Relaxed structures: amorphous Zr39Co27Ti21Ta13

A learned potential made each cell by melting and quenching, and DFT then relaxed it at 0 K.

A cell of the glass, with its volume free (27 Co, 13 Ta, 21 Ti and 39 Zr atoms), relaxed in r2SCAN:
100
Lattice="12.1046 0 0 0 12.1046 0 0 0 12.1046" pbc="T T T"
Co 2.001 0.738 0.025
Ti 3.719 6.412 0.049
Co 1.954 8.044 0.236
Zr 2.283 3.808 0.341
Zr 7.564 3.705 0.725
Co 10.058 0.345 0.851
Ti 0.066 1.833 0.897
Co 0.5 5.921 0.891
Zr 11.633 8.288 0.937
Ti 7.868 0.991 1.083
Zr 4.608 1.856 1.056
Co 5.166 4.446 1.071
Zr 9.757 5.872 1.396
Zr 8.689 10.179 1.37
Co 9.963 2.773 1.513
Zr 3.837 9.033 1.706
Zr 11.942 11.293 1.844
Co 5.161 6.848 1.876
Ta 2.872 11.719 2.251
Co 1.91 1.873 2.433
Zr 5.921 11.391 2.364
Ta 2.205 6.62 2.528
Co 9.232 7.947 2.558
Ti 6.777 8.369 2.743
Co 1.363 9.499 2.675
Zr 0.32 4.197 2.809
Zr 3.765 4.086 3.056
Zr 6.964 5.486 3.101
Ti 6.394 2.502 3.303
Zr 8.599 0.412 3.767
Zr 11.336 1.544 3.836
Zr 9.301 3.828 3.752
Ti 11.869 6.901 3.85
Co 3.98 1.165 3.871
Zr 10.501 9.592 3.903
Zr 4.542 6.952 4.341
Ti 4.218 10.082 4.617
Ta 1.92 2.454 4.817
Ta 1.964 8.303 4.797
Zr 9.106 6.914 4.941
Zr 1.142 11.282 4.875
Ti 7.569 9.985 5.016
Ta 5.899 0.367 5.086
Ti 2.439 5.227 5.36
Co 6.704 7.836 5.605
Ti 4.579 3.068 5.721
Ta 7.648 2.562 5.796
Zr 11.653 4.411 5.832
Ta 10.366 11.752 5.931
Ti 6.409 5.264 6.024
Co 10.126 2.19 6.185
Zr 11.729 8.769 6.364
Zr 3.288 0.301 6.496
Co 9.198 9.085 6.507
Co 5.519 10.316 6.558
Co 2.004 3.494 7.047
Ta 2.606 9.714 7.197
Co 8.001 6.771 7.283
Zr 4.726 7.707 7.326
Zr 7.777 11.896 7.337
Co 5.624 1.131 7.446
Zr 0.413 1.386 7.369
Ta 8.914 4.5 7.401
Co 4.327 4.954 7.487
Co 0.599 11.061 7.583
Zr 1.693 6.804 7.693
Ti 6.299 3.312 7.993
Zr 10.437 6.917 8.277
Zr 7.36 8.973 8.42
Ti 3.691 2.096 8.509
Zr 10.179 10.381 8.451
Zr 9.327 1.859 8.6
Zr 11.603 4.127 8.811
Ti 6.6 5.857 8.942
Zr 5.004 11.037 8.894
Ti 2.543 4.426 9.187
Ta 2.196 11.643 9.396
Co 4.001 6.137 9.738
Zr 0.248 9.054 9.779
Co 5.672 7.693 9.993
Co 7.41 3.734 10.09
Zr 3.244 8.686 10.078
Zr 6.421 1.439 10.266
Ta 1.169 2.262 10.278
Ti 9.184 5.011 10.336
Zr 11.621 0.059 10.547
Ti 1.15 6.386 10.641
Ta 8.502 11.37 10.597
Co 3.671 1.933 10.747
Ti 4.998 4.097 10.81
Co 10.982 6.417 10.942
Zr 9.196 8.308 10.933
Ti 9.573 2.109 11.303
Zr 6.214 9.407 11.644
Co 10.641 10.277 11.646
Ti 4.095 11.62 11.676
Ta 11.437 4.115 11.826
Co 6.449 11.755 11.922
Ti 1.656 10.392 11.991
Zr 6.84 6.471 12.069

A cell of the glass, with its volume free (27 Co, 13 Ta, 21 Ti and 39 Zr atoms), relaxed in r2SCAN:
100
Lattice="12.0803 0 0 0 12.0803 0 0 0 12.0803" pbc="T T T"
Zr 3.268 0.363 0.002
Ti 8.251 11.542 0.031
Zr 3.523 8.944 0.226
Zr 2.635 3.521 0.357
Co 1.849 6.344 0.464
Zr 5.688 1.419 0.664
Co 10.291 1.459 0.663
Ti 11.366 3.634 0.74
Ta 5.905 4.44 0.708
Zr 6.302 7.454 1.212
Ti 5.632 10.683 1.313
Ti 11.613 6.4 1.423
Ta 1.249 10.811 1.428
Zr 8.686 5.363 1.56
Ta 3.789 6.075 1.751
Ta 11.259 9.097 2.244
Ti 7.858 0.693 2.279
Zr 8.376 9.834 2.303
Co 3.449 10.274 2.385
Ta 10.675 11.911 2.434
Co 7.164 3.279 2.658
Zr 0.642 1.887 2.782
Ti 3.493 0.401 2.908
Ti 9.63 2.766 2.948
Zr 4.197 3.321 2.925
Ti 1.448 4.864 2.903
Co 10.987 4.894 3.046
Zr 1.924 8.071 2.996
Co 4.708 8.269 2.956
Co 9.56 7.312 3.073
Co 6.07 5.641 3.335
Co 5.73 1.315 3.354
Ti 7.274 7.783 3.978
Zr 5.897 10.9 4.232
Co 8.529 11.64 4.262
Ta 8.617 5.319 4.434
Zr 0.752 11.043 4.426
Ti 11.441 7.267 4.474
Zr 3.63 5.773 4.819
Ta 10.225 10.019 4.82
Ti 3.226 10.229 4.786
Ti 10.602 0.907 5.028
Ti 7.396 1.257 5.124
Zr 2.156 3.082 5.061
Co 1.096 5.968 5.053
Zr 6.068 3.831 5.28
Ta 4.862 8.282 5.349
Co 8.721 3.096 5.352
Zr 11.264 4.084 5.49
Co 7.685 9.585 5.511
Zr 4.178 0.901 5.729
Zr 9.203 7.813 6.326
Ta 1.884 8.023 6.255
Ta 6.648 6.576 6.381
Co 11.773 8.991 6.606
Co 4.168 10.224 6.866
Co 11.242 11.51 6.937
Co 6.217 11.798 6.98
Zr 0.629 1.67 7.097
Zr 8.788 11.343 7.165
Ti 9.855 2.153 7.333
Ti 3.89 3.267 7.401
Zr 1.552 4.933 7.427
Zr 8.608 4.846 7.473
Zr 1.649 10.77 7.514
Ta 4.106 6.686 7.712
Zr 6.782 2.134 7.842
Zr 11.332 6.596 7.82
Zr 6.53 9.352 7.796
Co 5.591 4.7 7.999
Co 11.102 3.993 8.206
Zr 4.288 0.187 8.741
Co 6.238 7.014 9.039
Zr 11.001 9.553 9.021
Ti 8.507 7.464 9.222
Zr 3.944 9.311 9.249
Co 0.097 0.178 9.327
Co 8.885 2.913 9.32
Co 3.207 4.649 9.269
Zr 1.701 7.715 9.311
Zr 2.032 2.068 9.69
Ti 6.983 12.002 9.761
Ti 6.928 4.738 9.884
Co 8.669 10.154 9.866
Zr 9.844 0.454 9.958
Ti 11.281 2.723 10.072
Zr 4.892 2.848 10.274
Co 11.322 7.301 10.41
Zr 0.842 5.157 10.521
Zr 9.87 5.227 10.575
Ta 1.543 10.794 10.566
Zr 4.341 6.227 10.83
Zr 6.648 9.07 10.929
Co 5.156 11.101 10.988
Co 7.491 6.301 11.39
Zr 8.3 2.651 11.822
Ta 11.017 10.621 11.863
Ti 0.384 1.015 12.031
Zr 9.475 8.068 11.995
Ti 0.612 8.43 11.987

A cell of the glass, with its volume free (27 Co, 13 Ta, 21 Ti and 39 Zr atoms), relaxed in r2SCAN:
100
Lattice="12.0825 0 0 0 12.0825 0 0 0 12.0825" pbc="T T T"
Zr 6.883 2.848 0.236
Ti 6.76 6.386 0.245
Zr 0.704 3.423 0.391
Zr 1.618 0.798 0.576
Co 10.853 11.572 0.607
Ti 3.614 2.956 0.72
Zr 2.742 5.786 0.827
Co 10.05 6.799 1.15
Ta 5.239 0.536 1.158
Ti 8.457 8.492 1.153
Ti 10.125 1.881 1.446
Zr 8.252 11.467 1.552
Co 4.996 6.961 1.808
Co 2.968 8.501 1.802
Zr 5.696 9.472 1.767
Zr 0.705 10.576 1.926
Co 3.502 11.028 1.883
Zr 8.648 4.776 2.021
Zr 0.574 7.627 2.318
Co 10.237 9.555 2.253
Zr 5.481 4.551 2.628
Zr 11.474 4.711 2.571
Co 4.82 2.154 2.724
Co 10.265 0.02 3.194
Ti 0.24 1.503 3.189
Zr 7.518 2.045 3.193
Ti 7.144 6.935 3.246
Ti 3 0.623 3.306
Ti 2.39 3.52 3.339
Ta 10.023 7.316 3.749
Co 9.983 2.603 3.812
Zr 3.419 6.586 3.805
Ta 7.976 9.483 3.817
Zr 2.812 9.647 4.038
Zr 5.664 11.591 3.976
Co 7.765 4.885 4.527
Ti 10.895 10.08 4.516
Co 0.949 11.523 4.513
Co 0.312 3.384 4.615
Co 0.628 8.516 4.742
Ti 0.617 5.868 4.817
Ti 5.54 8.651 4.785
Zr 4.842 2.395 5.181
Zr 8.393 11.891 5.286
Zr 10.075 4.938 5.59
Zr 10.985 1.067 5.798
Ta 1.975 1.385 5.777
Ti 2.813 4.508 5.917
Zr 5.722 5.379 5.927
Ti 8.013 7.428 5.948
Co 9.236 9.468 6.156
Co 6.56 10.084 6.246
Zr 7.946 2.729 6.265
Zr 3.915 10.904 6.37
Zr 2.42 7.489 6.525
Ta 11.156 7.782 6.477
Zr 0.973 10.364 6.825
Ti 0.338 3.446 6.872
Co 0.551 5.779 7.195
Co 5.568 3.328 7.508
Zr 5.957 0.733 7.634
Zr 5.366 7.977 7.579
Co 4.13 5.749 8.02
Zr 7.978 5.136 8.114
Co 9.349 7.502 8.133
Ti 0.381 0.996 8.184
Zr 3.044 2.967 8.228
Ta 10.708 10.388 8.175
Zr 8.945 0.321 8.344
Ti 10.113 2.946 8.39
Zr 7.827 9.583 8.385
Co 5.324 10.558 8.715
Zr 3.113 0.005 8.846
Ta 10.845 5.619 8.845
Zr 3.03 9.029 9.181
Co 6.873 6.989 9.347
Zr 1.912 5.961 9.424
Ta 11.933 8.166 9.372
Ti 7.584 2.432 9.616
Ti 5.449 4.355 9.638
Ti 0.38 3.518 9.705
Co 1.945 1.713 10.427
Ti 4.554 6.661 10.436
Zr 0.677 10.833 10.389
Ta 4.699 1.829 10.511
Ta 9.151 7.187 10.634
Zr 6.635 11.832 10.639
Zr 10.956 1.13 10.677
Co 2.976 4.062 10.711
Co 7.583 4.921 10.676
Zr 6.394 8.921 10.838
Ti 9.367 10.471 10.812
Zr 9.839 4.07 11.335
Zr 3.655 10.785 11.549
Co 8.709 1.039 11.558
Ta 11.881 6.204 11.585
Ta 1.72 8.347 11.659
Co 4.247 8.226 11.904
Co 5.033 4.704 12.027
Ta 11.121 8.924 12.055

A cell of the glass, with its volume free (27 Co, 13 Ta, 21 Ti and 39 Zr atoms), relaxed in r2SCAN:
100
Lattice="12.1077 0 0 0 12.1077 0 0 0 12.1077" pbc="T T T"
Zr 1.093 11.286 0.059
Ti 10.45 1.054 0.159
Zr 2.335 7.717 0.234
Zr 1.77 4.513 0.385
Zr 9.892 10.49 0.536
Ti 11.271 7.924 0.685
Co 11.832 5.664 0.783
Co 0.6 2.016 1.019
Ta 8.26 8.1 0.957
Zr 6.64 5.442 1.102
Co 4.38 0.252 1.228
Ti 4.366 3.052 1.524
Zr 3.617 10.049 1.619
Ti 10.798 3.386 1.733
Zr 6.791 10.994 1.671
Co 8.62 4.669 1.998
Zr 8.008 1.946 2.072
Zr 2.374 0.891 2.493
Zr 3.783 5.828 2.492
Ta 5.773 8.095 2.582
Co 10.162 8.337 2.669
Zr 0.371 9.819 2.722
Ti 11.675 0.709 2.769
Ti 10.451 5.868 2.845
Zr 0.887 6.781 2.911
Zr 1.299 3.694 3.236
Co 7.856 9.289 3.16
Ta 5.36 1.065 3.456
Co 3.69 2.945 3.735
Ti 9.52 10.747 3.677
Zr 6.016 4.192 3.836
Ta 3.068 8.497 3.915
Zr 7.969 6.698 3.988
Ti 5.052 10.437 4.077
Ti 8.924 3.91 4.238
Co 7.325 11.861 4.198
Co 11.115 3.418 4.275
Ta 9.807 1.202 4.595
Ti 2.253 10.965 4.648
Zr 10.56 8.022 5.014
Co 2.16 6.675 5.125
Ti 7.317 1.947 5.218
Zr 5.122 6.895 5.261
Ti 11.636 11.325 5.322
Ti 3.283 1.33 5.474
Ti 0.446 1.854 5.479
Ti 3.35 4.498 5.45
Zr 7.312 9.407 5.569
Zr 0.233 5.055 5.827
Co 9.778 5.395 5.929
Co 5.023 2.816 6.083
Ta 1.008 8.849 6.06
Ta 7.403 5.023 6.546
Ti 5.625 12.07 6.543
Zr 3.929 9.379 6.671
Ti 9.892 2.899 6.792
Ta 8.424 0.11 7.013
Co 2.074 3.191 7.021
Co 8.32 7.45 6.992
Co 10.921 0.616 7.151
Zr 9.898 9.761 7.418
Zr 1.582 11.535 7.377
Co 5.802 7.2 7.516
Zr 2.297 6.632 7.658
Ta 6.973 2.523 7.906
Zr 10.586 6.761 7.936
Zr 4.881 4.716 8.18
Co 11.735 4.292 8.277
Zr 3.818 1.622 8.363
Ti 0.364 1.893 8.409
Co 12.033 8.763 8.356
Zr 6.691 9.703 8.361
Co 4.179 11.109 8.385
Ta 9.061 4.51 8.831
Ti 4.549 7.815 9.268
Ta 6.555 0.362 9.352
Ta 2.018 4.118 9.37
Zr 9.392 1.623 9.492
Zr 7.362 6.728 9.543
Zr 2.038 9.276 9.541
Zr 11.414 11.273 9.584
Co 8.92 11.117 9.694
Co 2.078 12.038 9.724
Co 2.834 6.352 10.11
Co 4.899 2.689 10.19
Zr 0.281 6.563 10.309
Ti 9.765 8.654 10.276
Co 0.229 1.258 10.706
Zr 7.129 3.443 10.761
Zr 11.475 3.542 10.822
Zr 4.384 10.943 10.796
Co 12.106 9.192 11.098
Ta 7.319 10.219 11.103
Zr 4.41 4.973 11.314
Zr 2.814 1.742 11.393
Co 8.142 0.527 11.713
Zr 9.51 5.694 11.7
Zr 5.575 7.959 11.846
Ti 5.92 1.137 12.01
Co 9.201 3.074 11.996

A cell of the glass, with its volume free (27 Co, 13 Ta, 21 Ti and 39 Zr atoms), relaxed in r2SCAN:
100
Lattice="12.0852 0 0 0 12.0852 0 0 0 12.0852" pbc="T T T"
Ti 1.231 10.062 0.033
Zr 5.652 10.398 0.135
Zr 0.144 2.735 0.219
Co 3.159 11.508 0.261
Ti 7.505 4.876 0.374
Zr 0.542 7.377 0.405
Ta 9.969 0.987 0.49
Co 5.03 5.89 0.734
Co 11.288 4.985 0.899
Zr 3.445 8.233 0.969
Zr 2.922 2.014 1.056
Ti 6.623 7.465 1.324
Zr 2.348 5.026 1.423
Zr 9.615 6.866 1.383
Ta 0.649 0.231 1.604
Co 8.295 9.127 1.647
Co 7.498 2.929 2.002
Zr 10.594 10.284 1.968
Zr 5.368 0.747 2.128
Ti 9.838 3.497 2.108
Ti 5.117 3.901 2.246
Zr 8.206 0.213 2.641
Zr 3.243 10.953 2.587
Co 10.796 1.085 2.83
Ti 0.864 9.003 2.819
Ta 12.005 5.774 3.148
Zr 6.105 9.769 3.127
Zr 7.653 5.128 3.332
Zr 4.666 6.772 3.316
Co 2.144 7.165 3.273
Zr 0.514 2.861 3.453
Ta 3.43 1.901 4.078
Zr 10.191 8.073 4.13
Co 8.411 9.882 4.071
Zr 6.428 2.438 4.401
Zr 1.092 11.954 4.442
Co 10.007 5.21 4.488
Zr 2.473 4.849 4.591
Co 5.294 4.798 4.601
Zr 9.581 2.462 4.848
Co 11.845 9.832 4.798
Ta 10.01 11.449 4.791
Zr 2.987 9.186 4.897
Ti 5.102 11.566 4.874
Zr 7.298 7.502 4.976
Co 7.474 0.209 5.121
Zr 0.675 7.438 5.69
Co 5.424 8.958 5.698
Zr 11.885 4.564 6.232
Ta 1.8 2.408 6.292
Zr 4.407 6.722 6.441
Co 7.495 2.393 6.604
Zr 7.448 10.166 6.64
Zr 4.473 3.401 6.654
Ta 7.064 4.895 6.663
Ti 9.477 6.358 6.69
Co 0.884 10.282 6.752
Zr 11.632 0.734 6.874
Ti 5.814 0.82 7.032
Zr 10.335 9.421 6.971
Zr 3.051 11.826 6.983
Ti 8.718 0.514 7.408
Ta 2.27 8.695 7.798
Zr 9.611 3.243 7.876
Ti 5.001 9.537 7.939
Ti 6.929 7.439 8.071
Zr 2.142 5.281 8.176
Co 1.422 0.569 8.599
Zr 11.66 7.234 8.801
Co 11.094 4.904 8.877
Ta 5.067 5.2 8.907
Co 3.931 7.452 8.95
Ta 0.573 2.915 9.027
Co 9.174 8.2 9.014
Zr 3.686 2.038 9.233
Zr 6.828 2.924 9.198
Zr 0.241 10.427 9.24
Ti 8.527 5.617 9.29
Ti 9.027 10.661 9.478
Co 6.861 9.513 9.586
Ta 6.282 11.887 9.577
Ta 10.805 1.013 9.777
Co 8.48 1.003 9.962
Zr 3.425 10.473 10.019
Co 1.719 8.094 10.205
Ti 5.332 7.875 10.625
Co 6.408 5.739 10.723
Co 2.397 3.777 10.828
Ti 0.449 5.219 10.817
Ti 1.468 0.616 10.877
Zr 9.749 3.638 10.989
Ti 3.156 6.089 10.969
Co 10.23 6.469 10.997
Ti 8.016 7.957 11.094
Co 4.727 0.924 11.248
Ti 10.534 9.04 11.229
Co 11.322 11.334 11.538
Ta 4.819 3.681 11.569
Zr 7.085 1.607 11.97
Ti 8.39 10.834 12.074

A cell of the glass, with its volume free (27 Co, 13 Ta, 21 Ti and 39 Zr atoms), relaxed in r2SCAN:
100
Lattice="12.0879 0 0 0 12.0879 0 0 0 12.0879" pbc="T T T"
Ti 1.405 8.464 0.116
Co 0.172 1.079 0.235
Ta 3.1 4.237 0.319
Co 7.77 4.457 0.37
Ti 0.524 5.634 0.635
Co 9.055 10.712 0.803
Ti 4.76 0.488 0.995
Ta 6.52 10.627 1.014
Zr 5.707 3.318 1.361
Ti 0.877 2.901 1.545
Ta 9.851 0.821 1.599
Zr 10.771 7.749 1.617
Ti 1.901 0.203 1.709
Co 3.371 2.206 1.719
Zr 11.606 10.55 1.731
Co 10.462 5.13 1.795
Zr 3.016 6.877 1.81
Ta 5.797 8.14 2.129
Zr 8.097 6.188 2.207
Zr 3.395 9.982 2.218
Ti 8.297 3.124 2.452
Co 11.994 0.918 2.812
Ti 8.519 9.427 2.873
Zr 7.27 0.439 3.093
Ti 5.43 5.685 3.123
Ti 10.769 2.896 3.421
Zr 3.134 4.141 3.41
Zr 0.202 5.408 3.603
Zr 0.978 8.538 3.649
Ta 3.956 0.593 3.788
Co 1.886 2.008 3.913
Co 9.408 4.646 4.026
Co 10.736 9.542 4.016
Ta 5.948 10.168 4.108
Zr 5.879 2.954 4.33
Ti 4.015 8.035 4.399
Ta 1.227 11.46 4.396
Zr 10.092 11.919 4.421
Zr 9.856 7.248 4.66
Ta 6.838 7.581 4.739
Co 2.464 6.403 4.942
Co 7.348 5.032 4.954
Co 3.635 10.684 5.141
Ti 0.007 1.88 5.427
Zr 8.558 2.31 5.644
Co 3.999 2.703 5.66
Ti 8.388 9.617 5.83
Zr 4.851 5.514 6.046
Zr 1.763 4.275 6.087
Zr 10.628 4.522 6.245
Zr 5.926 0.216 6.322
Zr 0.357 7.091 6.333
Ti 11.246 10.029 6.252
Zr 2.646 1.009 6.541
Co 8.472 11.794 6.551
Zr 2.142 9.561 6.732
Zr 5.263 8.915 6.855
Co 0.398 12.023 6.899
Zr 7.848 6.015 7.219
Ti 10.42 0.706 7.549
Zr 6.088 3.177 7.489
Ta 3.081 6.694 7.748
Co 4.119 11.019 7.692
Co 9.063 3.299 7.868
Ta 0.148 2.778 8.064
Zr 10.15 7.812 8.207
Co 4.634 1.347 8.508
Co 0.727 5.444 8.477
Co 9.689 10.621 8.469
Zr 3.07 3.535 8.646
Zr 7.531 9.558 8.794
Ti 12.008 10.501 8.825
Zr 7.85 0.971 8.885
Co 5.117 5.064 8.955
Ti 2.571 11.977 9.076
Ti 10.517 4.951 9.157
Ti 0.856 7.887 9.223
Ti 5.778 7.091 9.367
Zr 3.426 9.13 9.489
Co 10.218 2.398 9.603
Co 0.546 0.942 9.701
Co 8.28 7.02 9.7
Zr 7.73 4.343 9.949
Zr 5.403 11.532 10.191
Zr 5.167 2.772 10.6
Zr 2.846 6.22 10.587
Zr 10.367 0.101 10.741
Zr 0.697 3.677 10.699
Co 11.922 6.522 10.731
Co 8.023 10.996 10.692
Zr 10.559 9.103 10.938
Ta 1.149 10.982 11.26
Ti 2.508 1.476 11.399
Ta 9.656 6.109 11.547
Zr 7.683 8.362 11.823
Co 3.535 10.973 11.753
Ta 4.604 8.61 11.858
Zr 7.617 1.248 11.961
Ti 5.73 5.94 12.002
Zr 10.161 3.203 12.053
